Relaxed structures: P63/m Nb3Se4(10-10) on Fm-3m Ag(110)

2 cells of Nb3Se4(10-10) on 6 of Ag(110), with [0001] along [1-1-1]; the film is strained by +1.9% and −0.6% in the plane and −0.4% along its normal. The learned potential PET-MAD placed the film on the substrate, for up to three pairs of terminations. DFT then relaxed up to 6 Å on each side of the interface, with the rest of the substrate held and the rest of the film rigid, and the same atoms of each slab alone.

The interface (48 Ag, 24 Nb and 32 Se atoms), relaxed in r2SCAN+rVV10:
104
Lattice="5.7737 4.0827 0 -5.7737 8.1653 0 0 0 40.96" pbc="T T F"
Ag -1.443 2.042 6.628
Ag 1.444 2.042 6.628
Ag -4.33 6.125 6.628
Ag -1.443 6.125 6.628
Ag 1.444 6.125 6.628
Ag -1.443 10.208 6.628
Ag 0.003 0.001 7.951
Ag -2.884 4.084 7.951
Ag 0.003 4.084 7.951
Ag 2.89 4.084 7.951
Ag -2.884 8.166 7.951
Ag 0.003 8.166 7.951
Ag -1.439 2.042 9.451
Ag 1.448 2.042 9.451
Ag -4.326 6.125 9.451
Ag -1.439 6.125 9.451
Ag 1.448 6.125 9.451
Ag -1.439 10.208 9.451
Ag 0.001 0.001 10.874
Ag -2.886 4.083 10.874
Ag 0.001 4.083 10.874
Ag 2.888 4.083 10.874
Ag -2.886 8.166 10.874
Ag 0.001 8.166 10.874
Ag 1.45 2.022 12.343
Ag -4.336 6.145 12.316
Ag -1.434 6.131 12.317
Ag 1.449 6.111 12.334
Ag -1.447 10.217 12.343
Ag 4.316 6.114 12.357
Ag -2.88 4.086 13.729
Ag 0.008 4.053 13.712
Ag 2.878 4.076 13.783
Ag 5.733 4.129 13.787
Ag -2.873 8.159 13.79
Ag 0.011 8.158 13.755
Ag -1.447 6.086 15.208
Ag 1.503 6.139 15.227
Ag 1.387 10.254 15.188
Ag 1.469 1.995 15.283
Ag -1.465 10.189 15.275
Ag -1.431 2.105 15.367
Ag 0.148 4.136 16.478
Ag -0.059 8.128 16.526
Ag 2.759 8.225 16.528
Ag 2.96 4.078 16.631
Ag -0.006 0.01 16.657
Ag -2.923 8.086 16.693
Nb 1.431 5.757 18.518
Nb -1.373 3.603 18.655
Se -2.861 5.726 18.872
Se -0.041 7.811 19.06
Se 0.835 3.649 19.921
Se 3.632 5.604 19.887
Nb -0.738 5.707 20.365
Nb 2.189 7.782 20.366
Se -2.086 7.639 21.878
Se 0.825 9.694 21.876
Se -1.772 4.152 22.331
Se 1.109 6.214 22.319
Se 0.46 1.004 22.364
Se 3.366 3.021 22.378
Nb 0.859 3.546 22.724
Nb 3.707 5.557 22.724
Nb -3.881 7.14 23.672
Nb -0.988 9.176 23.661
Nb -1.127 6.298 23.889
Nb 1.76 8.339 23.889
Nb -0.055 1.741 24.813
Nb 2.832 3.783 24.813
Se 0.316 4.278 25.159
Se 3.203 6.32 25.159
Se -3.207 9.26 25.208
Se -0.32 11.302 25.208
Se -2.933 5.787 25.682
Se -0.046 7.829 25.682
Nb -4.277 7.699 27.182
Nb -1.39 9.741 27.182
Se 0.039 1.626 27.604
Se 2.926 3.667 27.604
Se -2.116 7.699 28.614
Se 0.771 9.741 28.614
Nb 2.201 1.63 29.041
Nb 5.088 3.671 29.041
Se 0.888 3.483 30.644
Se 3.775 5.525 30.644
Se -2.327 4.959 30.899
Se 0.56 7.001 30.899
Se -4.592 8.166 31.004
Se -1.705 10.207 31.004
Nb -1.972 7.52 31.317
Nb 0.914 9.561 31.317
Nb -0.918 2.972 32.435
Nb 1.968 5.014 32.435
Nb 1.87 2.091 32.587
Nb 4.756 4.133 32.587
Nb -2.789 5.629 33.287
Nb 0.098 7.67 33.287
Se -2.398 8.134 33.847
Se 0.489 10.176 33.847
Se -0.272 5.124 34.03
Se 2.615 7.165 34.03
Se 0.072 1.57 34.353
Se 2.959 3.612 34.353

The strained slab of P63/m Nb3Se4(10-10) alone (24 Nb and 32 Se atoms), relaxed in r2SCAN+rVV10:
56
Lattice="5.7737 4.0827 0 -5.7737 8.1653 0 0 0 28.8" pbc="T T F"
Nb -1.443 3.704 6.52
Nb 1.445 5.747 6.52
Se -2.87 5.725 6.689
Se 0.017 7.766 6.691
Se 0.796 3.601 7.778
Se 3.683 5.642 7.779
Nb -0.724 5.75 8.203
Nb 2.164 7.792 8.203
Se -2.063 7.645 9.748
Se 0.824 9.686 9.748
Se -1.766 4.161 10.203
Se 1.121 6.203 10.203
Se 0.479 0.992 10.258
Se 3.366 3.033 10.258
Nb 0.856 3.523 10.623
Nb 3.742 5.564 10.623
Nb -3.865 7.131 11.543
Nb -0.978 9.173 11.543
Nb -1.119 6.3 11.774
Nb 1.768 8.341 11.774
Nb -0.048 1.744 12.699
Nb 2.839 3.785 12.699
Se 0.324 4.281 13.044
Se 3.211 6.322 13.044
Se -3.199 9.262 13.094
Se -0.312 11.304 13.094
Se -2.925 5.79 13.568
Se -0.038 7.831 13.568
Nb -4.269 7.702 15.067
Nb -1.382 9.743 15.067
Se 0.047 1.628 15.489
Se 2.933 3.669 15.489
Se -2.108 7.702 16.5
Se 0.779 9.743 16.5
Nb 2.208 1.632 16.927
Nb 5.095 3.674 16.927
Se 0.896 3.486 18.53
Se 3.782 5.527 18.53
Se -2.319 4.962 18.785
Se 0.568 7.003 18.785
Se -4.584 8.168 18.89
Se -1.697 10.21 18.89
Nb -1.965 7.522 19.203
Nb 0.922 9.564 19.203
Nb -0.911 2.974 20.321
Nb 1.976 5.016 20.321
Nb 1.877 2.093 20.473
Nb 4.764 4.135 20.473
Nb -2.782 5.631 21.172
Nb 0.105 7.672 21.172
Se -2.39 8.137 21.732
Se 0.496 10.178 21.732
Se -0.265 5.126 21.916
Se 2.622 7.167 21.916
Se 0.08 1.573 22.239
Se 2.967 3.614 22.239

The interface (48 Ag, 24 Nb and 32 Se atoms), relaxed in r2SCAN+rVV10:
104
Lattice="5.7737 4.0827 0 -5.7737 8.1653 0 0 0 40.96" pbc="T T F"
Ag -1.443 2.042 6.672
Ag 1.444 2.042 6.672
Ag -4.33 6.125 6.672
Ag -1.443 6.125 6.672
Ag 1.444 6.125 6.672
Ag -1.443 10.208 6.672
Ag 0.003 0.001 7.995
Ag -2.884 4.084 7.995
Ag 0.003 4.084 7.995
Ag 2.89 4.084 7.995
Ag -2.884 8.166 7.995
Ag 0.003 8.166 7.995
Ag -1.439 2.042 9.495
Ag 1.448 2.042 9.495
Ag -4.326 6.125 9.495
Ag -1.439 6.125 9.495
Ag 1.448 6.125 9.495
Ag -1.439 10.208 9.495
Ag 0.001 0.001 10.918
Ag -2.886 4.083 10.918
Ag 0.001 4.083 10.918
Ag 2.888 4.083 10.918
Ag -2.886 8.166 10.918
Ag 0.001 8.166 10.918
Ag 1.442 2.05 12.351
Ag -4.33 6.123 12.358
Ag -1.436 6.115 12.355
Ag 1.45 6.129 12.369
Ag 4.324 6.131 12.368
Ag -1.438 10.209 12.355
Ag 0 0.018 13.807
Ag 0.009 4.089 13.806
Ag 2.895 4.106 13.809
Ag -2.879 8.157 13.779
Ag 0.001 8.157 13.812
Ag 2.882 8.156 13.818
Ag 1.459 2.068 15.235
Ag -1.438 10.217 15.243
Ag 1.446 10.196 15.245
Ag -1.427 2.085 15.262
Ag -1.432 6.086 15.255
Ag 1.429 6.111 15.276
Ag -2.869 8.152 16.549
Ag 2.86 4.12 16.626
Ag 5.732 4.13 16.608
Ag 0.039 8.151 16.63
Ag -2.836 4.065 16.674
Ag 0.005 4.085 16.737
Se -1.507 9.392 18.646
Se -4.384 7.276 18.684
Se 1.067 2.653 18.925
Se 3.945 4.734 18.975
Se -1.122 5.79 19.094
Se 1.749 7.773 19.079
Nb -1.464 3.261 19.573
Nb 1.371 5.242 19.587
Nb -2.58 7.868 20.431
Nb 0.279 9.861 20.435
Nb 0.412 0.573 20.579
Nb 3.264 2.612 20.588
Nb -0.63 5.085 21.583
Nb 2.256 7.117 21.59
Se -0.996 2.542 21.98
Se 1.888 4.575 21.995
Se -3.26 5.73 21.958
Se -0.372 7.771 21.97
Se -3.575 9.239 22.384
Se -0.686 11.28 22.368
Nb -2.234 7.336 23.915
Nb 0.653 9.377 23.915
Se -0.748 5.264 24.337
Se 2.139 7.305 24.337
Se -4.401 7.332 25.348
Se -1.514 9.373 25.348
Nb -2.91 5.259 25.775
Nb -0.023 7.301 25.775
Se -1.553 3.348 27.272
Se 1.334 5.39 27.272
Se -1.853 6.812 27.743
Se 1.034 8.854 27.743
Se 1.675 1.828 27.795
Se 4.562 3.869 27.795
Nb -4.471 7.46 28.14
Nb -1.584 9.501 28.14
Nb 0.247 3.863 29.062
Nb 3.133 5.904 29.062
Nb -2.498 4.675 29.298
Nb 0.389 6.716 29.298
Nb -3.557 9.236 30.215
Nb -0.67 11.277 30.215
Se -0.401 1.712 30.617
Se 2.486 3.753 30.617
Se -3.927 6.697 30.562
Se -1.04 8.739 30.562
Se -0.696 5.187 31.091
Se 2.191 7.229 31.091
Nb 0.651 3.286 32.6
Nb 3.538 5.327 32.6
Se -3.607 9.302 33.027
Se -0.72 11.343 33.027
Se -1.509 3.276 34.108
Se 1.378 5.318 34.108
Nb -0.087 1.263 34.276
Nb 2.8 3.305 34.276

The strained slab of P63/m Nb3Se4(10-10) alone (24 Nb and 32 Se atoms), relaxed in r2SCAN+rVV10:
56
Lattice="5.7737 4.0827 0 -5.7737 8.1653 0 0 0 28.8" pbc="T T F"
Se -4.37 7.31 6.636
Se -1.483 9.351 6.636
Se 1.067 2.683 6.87
Se 3.954 4.724 6.87
Se -1.053 5.681 7.07
Se 1.834 7.723 7.07
Nb -1.441 3.168 7.612
Nb 1.446 5.209 7.612
Nb -2.521 7.759 8.384
Nb 0.366 9.8 8.384
Nb 0.393 0.574 8.501
Nb 3.279 2.615 8.501
Nb -0.603 5.048 9.601
Nb 2.284 7.09 9.601
Se -3.23 5.699 9.93
Se -0.343 7.74 9.93
Se -0.965 2.499 10.026
Se 1.922 4.54 10.026
Se -3.534 9.188 10.27
Se -0.647 11.229 10.27
Nb -2.222 7.328 11.878
Nb 0.665 9.37 11.878
Se -0.736 5.256 12.3
Se 2.151 7.298 12.3
Se -4.389 7.324 13.31
Se -1.502 9.366 13.31
Nb -2.898 5.252 13.737
Nb -0.011 7.293 13.737
Se -1.541 3.341 15.234
Se 1.346 5.382 15.234
Se -1.841 6.805 15.705
Se 1.045 8.846 15.705
Se 1.687 1.82 15.758
Se 4.574 3.862 15.758
Nb -4.459 7.452 16.103
Nb -1.572 9.493 16.103
Nb 0.258 3.855 17.024
Nb 3.145 5.896 17.024
Nb -2.486 4.667 17.26
Nb 0.401 6.708 17.26
Nb -3.545 9.229 18.178
Nb -0.658 11.27 18.178
Se -3.915 6.69 18.524
Se -1.028 8.731 18.524
Se -0.389 1.704 18.579
Se 2.498 3.745 18.579
Se -0.684 5.18 19.053
Se 2.203 7.221 19.053
Nb 0.663 3.278 20.562
Nb 3.55 5.32 20.562
Se -3.595 9.294 20.989
Se -0.708 11.335 20.989
Se -1.497 3.269 22.071
Se 1.39 5.31 22.071
Nb -0.075 1.256 22.238
Nb 2.812 3.297 22.238
